Relaxed structures from a DFT study of interstitial Al at the 30° Shockley partial in Si (Fd-3m)

They can include metastable forms and reference structures, such as a clean host or a free molecule. Learned potentials proposed many of the starting structures, and made any amorphous part.

The defect in the perfect supercell (AlSi576, charge +3), relaxed in r2SCAN:
577
Lattice="20.0042 -18.8602 0 20.0042 18.8602 0 0 0 15.3993" pbc="T T T"
Si 20.004 -16.499 0
Si 22.226 -15.719 0.001
Si 22.224 -13.359 0
Si 15.56 -13.348 0.001
Si 17.783 -12.569 0.001
Si 24.446 -12.578 0.002
Si 11.113 -10.209 -0.001
Si 17.782 -10.211 -0.001
Si 24.437 -10.217 0.004
Si 13.336 -9.428 0.001
Si 20.004 -9.43 0.001
Si 26.656 -9.432 0.012
Si 13.336 -7.07 -0.001
Si 20.005 -7.071 -0.001
Si 26.665 -7.07 0.001
Si 8.889 -6.287 0.001
Si 15.559 -6.288 0
Si 22.227 -6.287 0.001
Si 28.889 -6.284 0.019
Si 8.89 -3.928 -0.001
Si 15.56 -3.93 -0.001
Si 22.228 -3.927 -0.001
Si 35.558 -3.918 0.001
Si 4.443 -3.145 0.001
Si 11.113 -3.148 0
Si 17.783 -3.148 0
Si 24.449 -3.141 0.001
Si 31.092 -3.063 0.045
Si 4.443 -0.786 -0.001
Si 11.114 -0.789 -0.001
Si 17.784 -0.79 -0.001
Si 24.45 -0.781 0
Si 37.786 -0.778 0.001
Si 31.103 -0.719 0.025
Si 0 0.001 0.002
Si 6.666 -0.006 0.001
Si 13.337 -0.009 0
Si 20.005 -0.004 0
Si 26.671 0.006 0.002
Si 33.342 0.021 0.007
Si 13.338 2.349 0
Si 6.664 2.352 -0.001
Si 20.007 2.356 -0.001
Si 26.672 2.365 0
Si 33.342 2.378 0.003
Si 8.888 3.13 0.001
Si 15.562 3.128 0
Si 22.227 3.142 0.001
Si 28.891 3.156 0.003
Si 35.565 3.155 0.003
Si 8.881 5.487 0.002
Si 15.568 5.486 0.005
Si 22.229 5.501 0
Si 28.893 5.514 0
Si 11.111 6.252 0.004
Si 17.786 6.277 0.001
Si 24.449 6.288 0.001
Si 31.116 6.293 0.001
Si 11.1 8.61 0.023
Si 17.789 8.636 0.004
Si 24.45 8.647 0
Si 20.008 9.427 0.001
Si 26.671 9.433 0.001
Si 20.006 11.787 0.001
Si 26.671 11.792 -0.001
Si 22.227 12.573 0.001
Si 22.225 14.932 0
Si 17.781 15.719 0.001
Si 13.372 9.357 0.06
Si 13.368 11.751 0.055
Si 18.892 -15.715 1.927
Si 18.892 -13.356 1.925
Si 25.557 -13.363 1.925
Si 14.447 -12.567 1.927
Si 21.114 -12.575 1.926
Si 14.448 -10.209 1.925
Si 21.111 -10.215 1.926
Si 27.775 -10.224 1.927
Si 10.001 -9.427 1.926
Si 16.67 -9.429 1.926
Si 23.331 -9.431 1.929
Si 10.002 -7.069 1.924
Si 16.671 -7.07 1.924
Si 23.336 -7.071 1.925
Si 30.001 -7.08 1.934
Si 12.224 -6.288 1.925
Si 18.894 -6.289 1.925
Si 25.557 -6.285 1.929
Si 32.216 -6.283 1.939
Si 5.555 -3.927 1.924
Si 12.225 -3.929 1.924
Si 18.895 -3.93 1.923
Si 25.561 -3.925 1.925
Si 32.231 -3.917 1.923
Si 7.778 -3.146 1.925
Si 14.448 -3.148 1.925
Si 21.116 -3.145 1.925
Si 27.783 -3.139 1.927
Si 34.452 -3.135 1.929
Si 1.111 -0.783 1.925
Si 7.778 -0.788 1.924
Si 14.45 -0.79 1.924
Si 21.118 -0.786 1.924
Si 27.782 -0.776 1.926
Si 34.452 -0.775 1.927
Si 3.333 -0.002 1.926
Si 10.001 -0.008 1.925
Si 16.672 -0.009 1.925
Si 23.338 0 1.926
Si 29.993 0.039 1.947
Si 36.675 0.005 1.927
Si 16.675 2.349 1.925
Si 3.333 2.358 1.925
Si 10.001 2.35 1.925
Si 23.34 2.36 1.924
Si 30 2.39 1.935
Si 36.674 2.365 1.925
Si 5.555 3.138 1.926
Si 12.225 3.128 1.926
Si 18.895 3.137 1.926
Si 25.56 3.146 1.927
Si 32.227 3.156 1.93
Si 12.228 5.486 1.932
Si 18.898 5.496 1.926
Si 25.561 5.506 1.925
Si 32.229 5.513 1.926
Si 14.458 6.246 1.939
Si 7.776 6.278 1.928
Si 21.117 6.284 1.926
Si 27.781 6.293 1.927
Si 21.119 8.644 1.925
Si 27.783 8.652 1.924
Si 9.992 9.421 1.939
Si 16.689 9.427 1.932
Si 23.339 9.43 1.926
Si 16.675 11.788 1.93
Si 23.338 11.79 1.925
Si 18.897 12.574 1.927
Si 25.559 12.574 1.925
Si 18.892 14.934 1.925
Si 21.115 15.717 1.926
Si 14.49 8.594 1.99
Si 20.003 -16.5 3.85
Si 15.558 -13.354 3.85
Si 22.225 -13.359 3.849
Si 11.113 -10.208 3.85
Si 17.78 -10.213 3.85
Si 24.447 -10.217 3.85
Si 13.336 -7.069 3.849
Si 20.004 -7.072 3.849
Si 15.559 -6.289 3.85
Si 8.89 -3.928 3.849
Si 15.56 -3.93 3.848
Si 22.228 -3.928 3.849
Si 28.895 -3.925 3.85
Si 17.783 -3.15 3.849
Si 11.113 -3.147 3.85
Si 4.445 -0.785 3.849
Si 11.114 -0.789 3.849
Si 17.785 -0.792 3.847
Si 13.337 -0.01 3.85
Si 20.005 -0.005 3.85
Si 6.667 2.355 3.849
Si 20.008 2.355 3.849
Si 22.228 3.142 3.85
Si 8.89 5.495 3.85
Si 22.23 5.501 3.849
Si 24.452 8.648 3.849
Si 26.671 9.435 3.849
Si 26.671 11.793 3.849
Si 22.226 14.933 3.85
Si 22.226 -15.718 3.851
Si 17.78 -12.572 3.851
Si 24.448 -12.577 3.851
Si 13.335 -9.428 3.851
Si 20.001 -9.431 3.852
Si 26.669 -9.432 3.852
Si 26.67 -7.073 3.85
Si 8.89 -6.286 3.85
Si 22.226 -6.287 3.851
Si 28.89 -6.285 3.856
Si 35.564 -3.924 3.851
Si 4.444 -3.144 3.85
Si 24.449 -3.142 3.851
Si 31.116 -3.138 3.852
Si 24.449 -0.782 3.85
Si 31.117 -0.775 3.851
Si 37.785 -0.781 3.85
Si -0.001 0.001 3.851
Si 6.667 -0.004 3.85
Si 26.669 0.004 3.853
Si 33.339 0.007 3.853
Si 13.339 2.348 3.85
Si 26.671 2.364 3.851
Si 33.339 2.367 3.851
Si 8.89 3.136 3.85
Si 15.564 3.122 3.855
Si 35.562 3.147 3.852
Si 28.888 3.161 3.859
Si 15.57 5.478 3.861
Si 28.892 5.517 3.853
Si 11.113 6.276 3.852
Si 17.786 6.28 3.851
Si 24.449 6.288 3.85
Si 31.116 6.294 3.852
Si 11.116 8.634 3.855
Si 17.794 8.64 3.856
Si 13.334 9.427 3.862
Si 20.013 9.428 3.853
Si 13.34 11.788 3.854
Si 20.007 11.788 3.852
Si 15.56 12.577 3.852
Si 22.227 12.574 3.851
Si 17.781 15.719 3.851
Si 18.892 -15.716 5.776
Si 18.892 -13.356 5.774
Si 25.56 -13.361 5.774
Si 14.446 -12.57 5.775
Si 21.114 -12.575 5.775
Si 14.446 -10.211 5.774
Si 21.114 -10.215 5.774
Si 27.782 -10.22 5.774
Si 10 -9.426 5.775
Si 16.668 -9.43 5.775
Si 23.336 -9.432 5.775
Si 10.002 -7.068 5.774
Si 16.67 -7.071 5.774
Si 23.337 -7.072 5.774
Si 30.007 -7.074 5.775
Si 12.224 -6.287 5.775
Si 18.892 -6.289 5.775
Si 25.558 -6.287 5.775
Si 32.226 -6.284 5.776
Si 5.556 -3.927 5.774
Si 12.225 -3.93 5.773
Si 18.895 -3.93 5.774
Si 25.562 -3.927 5.774
Si 32.229 -3.923 5.775
Si 7.778 -3.145 5.775
Si 14.448 -3.149 5.775
Si 21.116 -3.146 5.775
Si 27.783 -3.141 5.776
Si 34.45 -3.139 5.776
Si 1.111 -0.783 5.774
Si 7.779 -0.787 5.773
Si 14.45 -0.792 5.773
Si 21.117 -0.786 5.774
Si 27.784 -0.781 5.775
Si 34.451 -0.779 5.775
Si 3.333 -0.001 5.775
Si 10.002 -0.006 5.774
Si 16.674 -0.016 5.774
Si 23.337 0 5.775
Si 30.004 0.006 5.776
Si 36.673 0.003 5.776
Si 16.679 2.339 5.773
Si 3.333 2.358 5.774
Si 10.003 2.353 5.773
Si 23.338 2.36 5.774
Si 30.005 2.367 5.775
Si 36.673 2.363 5.775
Si 5.556 3.139 5.775
Si 12.226 3.133 5.774
Si 18.896 3.136 5.775
Si 25.558 3.146 5.776
Si 32.227 3.15 5.776
Si 12.228 5.491 5.773
Si 18.899 5.496 5.774
Si 25.561 5.506 5.774
Si 32.228 5.509 5.774
Si 7.778 6.281 5.775
Si 14.449 6.276 5.774
Si 21.119 6.284 5.775
Si 27.778 6.3 5.776
Si 14.454 8.638 5.774
Si 21.125 8.644 5.774
Si 27.782 8.656 5.774
Si 9.999 9.427 5.775
Si 16.674 9.428 5.775
Si 23.343 9.431 5.775
Si 16.672 11.788 5.774
Si 23.339 11.79 5.774
Si 18.893 12.574 5.776
Si 25.56 12.575 5.775
Si 18.893 14.934 5.775
Si 21.115 15.717 5.776
Si 20.003 -16.5 7.699
Si 22.226 -15.718 7.7
Si 15.558 -13.354 7.699
Si 22.225 -13.359 7.698
Si 17.78 -12.573 7.7
Si 24.448 -12.577 7.699
Si 11.113 -10.208 7.699
Si 17.78 -10.213 7.698
Si 24.447 -10.217 7.698
Si 13.335 -9.428 7.7
Si 20.001 -9.431 7.698
Si 26.669 -9.432 7.697
Si 13.336 -7.069 7.698
Si 20.004 -7.072 7.698
Si 26.67 -7.073 7.698
Si 8.89 -6.286 7.7
Si 15.559 -6.289 7.7
Si 22.225 -6.287 7.699
Si 28.89 -6.285 7.695
Si 8.89 -3.928 7.699
Si 15.56 -3.93 7.698
Si 22.228 -3.928 7.699
Si 28.895 -3.925 7.7
Si 35.564 -3.924 7.699
Si 17.783 -3.15 7.7
Si 4.444 -3.144 7.7
Si 11.113 -3.148 7.7
Si 24.449 -3.142 7.7
Si 31.116 -3.138 7.701
Si 4.445 -0.785 7.698
Si 11.114 -0.79 7.698
Si 17.785 -0.792 7.7
Si 24.449 -0.782 7.699
Si 31.117 -0.775 7.7
Si 37.785 -0.781 7.699
Si -0.001 0.001 7.7
Si 6.667 -0.004 7.699
Si 13.337 -0.01 7.699
Si 20.005 -0.005 7.7
Si 26.67 0.003 7.699
Si 33.339 0.007 7.7
Si 13.339 2.348 7.696
Si 6.667 2.355 7.698
Si 20.007 2.355 7.699
Si 26.672 2.364 7.699
Si 33.339 2.366 7.699
Si 8.89 3.136 7.699
Si 15.564 3.122 7.694
Si 22.227 3.142 7.701
Si 35.562 3.147 7.7
Si 28.888 3.161 7.693
Si 8.89 5.495 7.697
Si 15.57 5.478 7.686
Si 22.229 5.501 7.699
Si 28.892 5.518 7.695
Si 11.113 6.276 7.696
Si 17.786 6.279 7.698
Si 24.449 6.288 7.701
Si 31.116 6.294 7.699
Si 11.116 8.634 7.693
Si 17.794 8.64 7.692
Si 24.452 8.648 7.7
Si 13.334 9.426 7.687
Si 20.013 9.428 7.697
Si 26.671 9.435 7.702
Si 13.34 11.788 7.696
Si 20.007 11.788 7.697
Si 26.672 11.793 7.7
Si 15.56 12.576 7.7
Si 22.227 12.574 7.7
Si 22.226 14.933 7.699
Si 17.781 15.719 7.7
Si 18.892 -15.715 9.625
Si 18.892 -13.356 9.623
Si 25.557 -13.363 9.622
Si 14.447 -12.567 9.624
Si 21.113 -12.575 9.624
Si 14.448 -10.209 9.623
Si 21.111 -10.215 9.621
Si 27.776 -10.224 9.621
Si 10.001 -9.427 9.626
Si 16.67 -9.429 9.624
Si 23.331 -9.431 9.62
Si 10.002 -7.069 9.624
Si 16.671 -7.07 9.623
Si 23.336 -7.072 9.623
Si 30.001 -7.081 9.615
Si 12.224 -6.288 9.625
Si 18.893 -6.289 9.625
Si 25.557 -6.286 9.622
Si 32.216 -6.284 9.612
Si 5.555 -3.927 9.624
Si 12.225 -3.929 9.623
Si 18.895 -3.931 9.624
Si 25.561 -3.925 9.624
Si 32.231 -3.918 9.628
Si 7.778 -3.146 9.625
Si 14.448 -3.149 9.624
Si 21.116 -3.145 9.625
Si 27.783 -3.139 9.625
Si 34.452 -3.136 9.623
Si 1.111 -0.783 9.623
Si 7.778 -0.788 9.623
Si 14.45 -0.79 9.623
Si 21.118 -0.786 9.624
Si 27.782 -0.776 9.624
Si 34.452 -0.775 9.624
Si 3.333 -0.002 9.624
Si 10.001 -0.008 9.624
Si 16.672 -0.009 9.624
Si 23.338 0 9.625
Si 29.993 0.039 9.606
Si 36.674 0.005 9.625
Si 10.001 2.35 9.621
Si 16.675 2.349 9.621
Si 3.333 2.357 9.623
Si 23.34 2.36 9.624
Si 30 2.39 9.615
Si 36.674 2.365 9.624
Si 5.555 3.138 9.624
Si 12.225 3.128 9.622
Si 18.895 3.136 9.624
Si 25.56 3.146 9.625
Si 32.227 3.156 9.623
Si 12.228 5.485 9.614
Si 18.898 5.496 9.622
Si 25.561 5.506 9.624
Si 32.229 5.514 9.623
Si 14.458 6.245 9.61
Si 7.776 6.277 9.621
Si 21.117 6.284 9.625
Si 27.781 6.293 9.625
Si 14.491 8.593 9.557
Si 21.119 8.644 9.623
Si 27.783 8.652 9.624
Si 9.993 9.42 9.611
Si 16.689 9.427 9.617
Si 23.339 9.43 9.626
Si 16.676 11.788 9.619
Si 23.338 11.79 9.624
Si 18.897 12.574 9.624
Si 25.559 12.574 9.626
Si 18.892 14.934 9.624
Si 21.115 15.717 9.626
Si 20.004 -16.499 11.548
Si 22.226 -15.719 11.549
Si 22.224 -13.359 11.547
Si 15.56 -13.348 11.548
Si 17.783 -12.569 11.549
Si 24.446 -12.578 11.547
Si 11.113 -10.209 11.549
Si 17.782 -10.211 11.548
Si 24.437 -10.217 11.544
Si 13.336 -9.428 11.55
Si 20.004 -9.43 11.549
Si 26.656 -9.432 11.538
Si 13.336 -7.07 11.548
Si 20.005 -7.071 11.549
Si 26.665 -7.071 11.548
Si 15.559 -6.288 11.55
Si 22.227 -6.287 11.55
Si 28.889 -6.284 11.532
Si 8.89 -3.929 11.548
Si 15.56 -3.93 11.548
Si 22.228 -3.927 11.549
Si 35.558 -3.919 11.549
Si 11.113 -3.148 11.549
Si 17.783 -3.148 11.549
Si 24.449 -3.141 11.549
Si 31.092 -3.063 11.508
Si 4.443 -0.787 11.548
Si 11.114 -0.789 11.548
Si 17.784 -0.79 11.548
Si 24.45 -0.782 11.549
Si 37.786 -0.778 11.549
Si 31.103 -0.719 11.526
Si 0.001 0.001 11.549
Si 6.666 -0.007 11.549
Si 13.337 -0.009 11.549
Si 20.005 -0.004 11.55
Si 26.671 0.006 11.55
Si 33.342 0.022 11.546
Si 13.338 2.349 11.546
Si 6.664 2.352 11.547
Si 20.007 2.355 11.548
Si 26.672 2.365 11.549
Si 33.342 2.378 11.547
Si 8.888 3.129 11.548
Si 15.562 3.128 11.548
Si 22.227 3.142 11.55
Si 28.891 3.156 11.549
Si 35.565 3.155 11.549
Si 8.881 5.487 11.545
Si 15.568 5.485 11.543
Si 22.229 5.501 11.549
Si 28.893 5.513 11.549
Si 11.111 6.251 11.545
Si 17.786 6.277 11.548
Si 11.101 8.609 11.526
Si 17.789 8.635 11.544
Si 24.45 8.647 11.549
Si 13.372 9.356 11.488
Si 20.008 9.427 11.549
Si 13.368 11.752 11.494
Si 20.006 11.787 11.548
Si 26.671 11.792 11.549
Si 22.225 14.932 11.549
Si 8.889 -6.287 11.55
Si 28.896 -3.918 11.553
Si 4.443 -3.145 11.55
Si 24.449 6.288 11.55
Si 31.116 6.293 11.55
Si 26.671 9.433 11.55
Si 15.577 12.575 11.554
Si 22.227 12.573 11.55
Si 17.781 15.719 11.551
Si 18.902 -15.703 13.475
Si 25.543 -13.378 13.473
Si 18.898 -13.346 13.473
Si 14.447 -12.568 13.475
Si 21.119 -12.569 13.475
Si 27.702 -10.264 13.474
Si 14.448 -10.21 13.473
Si 21.116 -10.211 13.473
Si 10.001 -9.427 13.475
Si 16.67 -9.429 13.475
Si 23.337 -9.429 13.475
Si 10.002 -7.069 13.473
Si 16.671 -7.07 13.473
Si 23.338 -7.07 13.473
Si 29.942 -7.109 13.474
Si 12.224 -6.288 13.475
Si 18.893 -6.289 13.475
Si 25.56 -6.283 13.475
Al 32.228 -5.95 13.476
Si 5.555 -3.928 13.474
Si 12.225 -3.929 13.473
Si 18.895 -3.93 13.473
Si 25.56 -3.924 13.474
Si 32.228 -3.594 13.475
Si 7.778 -3.147 13.475
Si 14.448 -3.148 13.474
Si 21.116 -3.145 13.475
Si 27.78 -3.135 13.475
Si 34.5 -3.064 13.476
Si 1.107 -0.787 13.474
Si 7.778 -0.788 13.473
Si 14.449 -0.79 13.473
Si 21.117 -0.785 13.473
Si 27.783 -0.774 13.475
Si 34.479 -0.72 13.475
Si 3.329 -0.007 13.475
Si 10.001 -0.008 13.474
Si 16.672 -0.009 13.474
Si 23.338 0 13.475
Si 30 0.022 13.476
Si 36.698 0.037 13.475
Si 10 2.35 13.473
Si 16.675 2.349 13.473
Si 3.326 2.351 13.473
Si 23.34 2.36 13.474
Si 30.003 2.378 13.475
Si 36.686 2.388 13.474
Si 5.547 3.126 13.474
Si 12.225 3.125 13.474
Si 18.895 3.137 13.474
Si 25.56 3.147 13.475
Si 32.228 3.153 13.476
Si 12.226 5.483 13.473
Si 18.897 5.496 13.473
Si 25.561 5.506 13.474
Si 32.229 5.511 13.474
Si 7.76 6.248 13.474
Si 14.453 6.251 13.474
Si 21.117 6.284 13.475
Si 27.781 6.294 13.475
Si 14.475 8.608 13.473
Si 21.118 8.643 13.474
Si 27.783 8.652 13.474
Si 9.929 9.357 13.474
Si 16.687 9.42 13.475
Si 23.339 9.43 13.475
Si 12.225 10.542 13.473
Si 16.681 11.779 13.474
Si 23.338 11.789 13.474
Si 18.899 12.573 13.475
Si 25.559 12.573 13.475
Si 18.89 14.932 13.474
Si 21.113 15.714 13.475
Si 28.896 -3.917 15.396
Si 15.577 12.575 15.396
